Relaxed surfaces of MnSbNi (F-43m)

Miller indices refer to the conventional cell with roughly a = 5.9 Å. A slab's termination, or an adsorbate's site, needn't be the most stable one. Unless it was free, the lattice is the bulk crystal's, which may come from another functional.

A (100) slab (8 Mn, 8 Ni and 8 Sb atoms, net moment 34 μB), relaxed in r2SCAN:
24
Lattice="5.89 0 0 0 5.89 0 0 0 26.06" pbc="T T F"
Ni 1.473 4.418 7.412
Sb 3.004 0.059 8.556
Sb 5.831 2.886 8.556
Mn 2.942 2.948 8.69
Mn 0.003 5.887 8.69
Ni 1.473 1.473 10.094
Ni 4.418 4.418 10.094
Mn 0.006 2.951 11.501
Mn 2.939 5.884 11.501
Sb 2.943 2.947 11.594
Sb 0.002 5.888 11.594
Ni 4.418 1.473 13.02
Ni 1.473 4.418 13.04
Sb 2.947 0.002 14.466
Sb 5.888 2.943 14.466
Mn 5.884 0.006 14.559
Mn 2.951 2.939 14.559
Ni 1.473 1.473 15.966
Ni 4.418 4.418 15.966
Mn 2.948 0.003 17.37
Mn 5.887 2.942 17.37
Sb 2.886 3.004 17.504
Sb 0.059 5.831 17.504
Ni 4.418 1.473 18.648
